Relaxed structures: In0.5Ga0.5As/In0.25Ga0.75As on In0.5Ga0.5As(001)

Each layer is strained to the substrate's lattice, and an alloy is one quasirandom cell.

Bulk In0.25Ga0.75As, strained in its (001) plane (16 As, 12 Ga and 4 In atoms), relaxed in r2SCAN+rVV10:
32
Lattice="8.3 0 0 0 8.3 0 0 0 11.3106" pbc="T T T"
Ga 4.198 4.165 0.68
Ga 8.246 4.168 0.671
Ga 4.21 8.284 0.688
In 8.249 8.28 0.683
As 2.069 4.15 1.946
As 2.175 0.001 2.03
As 6.223 4.166 2.147
As 6.135 8.291 2.23
In 2.089 2.097 3.555
Ga 6.206 2.093 3.574
In 2.09 6.204 3.554
Ga 6.207 6.212 3.567
As 8.209 2.075 5.029
As 4.252 6.213 5.031
As 8.195 6.226 5.004
As 4.237 2.086 5.056
Ga 4.196 4.165 6.388
Ga 8.245 4.165 6.383
Ga 4.199 8.284 6.395
Ga 8.248 8.284 6.388
As 2.083 4.238 7.669
As 2.073 8.21 7.696
As 6.225 0.001 7.829
As 6.209 4.15 7.802
Ga 2.094 6.207 9.149
In 2.096 2.089 9.165
Ga 6.21 2.092 9.177
Ga 6.213 6.208 9.17
As 8.293 6.133 10.496
As 8.197 2.167 10.58
As 4.168 6.225 10.577
As 4.259 2.073 10.659

A superlattice of the two layers (48 As, 29 Ga and 19 In atoms), relaxed in r2SCAN:
96
Lattice="8.3 0 0 0 8.3 0 0 0 34.5632" pbc="T T T"
Ga 4.202 4.162 0.748
Ga 8.239 4.168 0.693
Ga 4.211 8.285 0.731
In 8.247 8.291 0.752
As 2.061 4.15 1.993
As 2.191 0.008 2.109
As 6.231 4.227 2.156
As 6.111 8.214 2.271
In 2.119 2.121 3.642
In 2.108 6.189 3.631
Ga 6.184 6.182 3.645
In 6.192 2.109 3.701
As 8.193 6.224 5.041
As 0.021 2.069 5.18
As 4.251 6.118 5.161
As 4.138 2.187 5.299
Ga 4.189 4.196 6.691
In 8.269 4.191 6.68
In 4.182 8.263 6.687
In 8.26 8.252 6.685
As 2.182 4.26 8.096
As 6.124 4.157 8.206
As 2.07 8.19 8.209
As 6.222 0.007 8.317
In 2.107 2.108 9.605
Ga 6.186 2.114 9.626
Ga 2.112 6.189 9.598
Ga 6.194 6.199 9.611
As 0.005 6.119 10.909
As 8.196 2.187 11.022
As 4.151 6.229 11.015
As 4.249 2.065 11.127
Ga 4.173 4.185 12.408
Ga 8.265 4.194 12.424
In 8.275 8.264 12.419
Ga 4.187 8.257 12.455
As 2.085 4.157 13.722
As 6.2 4.264 13.816
As 2.171 8.299 13.843
As 6.14 8.18 13.937
In 6.188 2.112 15.311
In 2.125 2.12 15.359
In 2.113 6.184 15.371
Ga 6.181 6.178 15.359
As 8.283 2.174 16.84
As 8.187 6.119 16.77
As 4.262 6.203 16.9
As 4.184 2.087 16.971
In 8.244 8.28 18.247
Ga 4.204 4.159 18.307
Ga 8.24 4.16 18.257
Ga 4.215 8.284 18.281
As 2.061 4.172 19.539
As 2.168 8.279 19.605
As 6.144 0.007 19.815
As 6.233 4.143 19.75
In 2.085 2.093 21.114
Ga 6.214 6.213 21.14
Ga 6.212 2.088 21.179
In 2.086 6.207 21.157
As 4.228 2.084 22.631
As 8.22 2.073 22.612
As 4.26 6.213 22.609
As 8.191 6.227 22.591
Ga 4.197 4.163 23.964
Ga 8.248 4.163 23.963
Ga 4.199 8.284 23.97
Ga 8.25 8.285 23.966
As 2.084 4.239 25.247
As 2.073 8.209 25.268
As 6.228 0.003 25.396
As 6.211 4.148 25.376
In 2.092 2.086 26.737
Ga 6.213 2.088 26.743
Ga 2.089 6.211 26.718
Ga 6.216 6.213 26.737
As 8.293 6.139 28.069
As 4.165 6.233 28.132
As 4.26 2.065 28.215
As 8.195 2.162 28.153
Ga 4.193 4.166 29.52
Ga 8.243 4.168 29.546
Ga 4.207 8.283 29.565
In 8.249 8.279 29.578
As 2.083 4.141 30.796
As 2.18 0.013 30.923
As 6.196 4.173 30.989
As 6.127 8.285 31.115
In 2.111 2.119 32.445
Ga 6.182 2.116 32.418
In 2.111 6.186 32.403
Ga 6.18 6.191 32.441
As 8.184 2.163 33.839
As 8.206 6.144 33.816
As 4.236 6.206 33.933
As 4.264 2.092 33.955
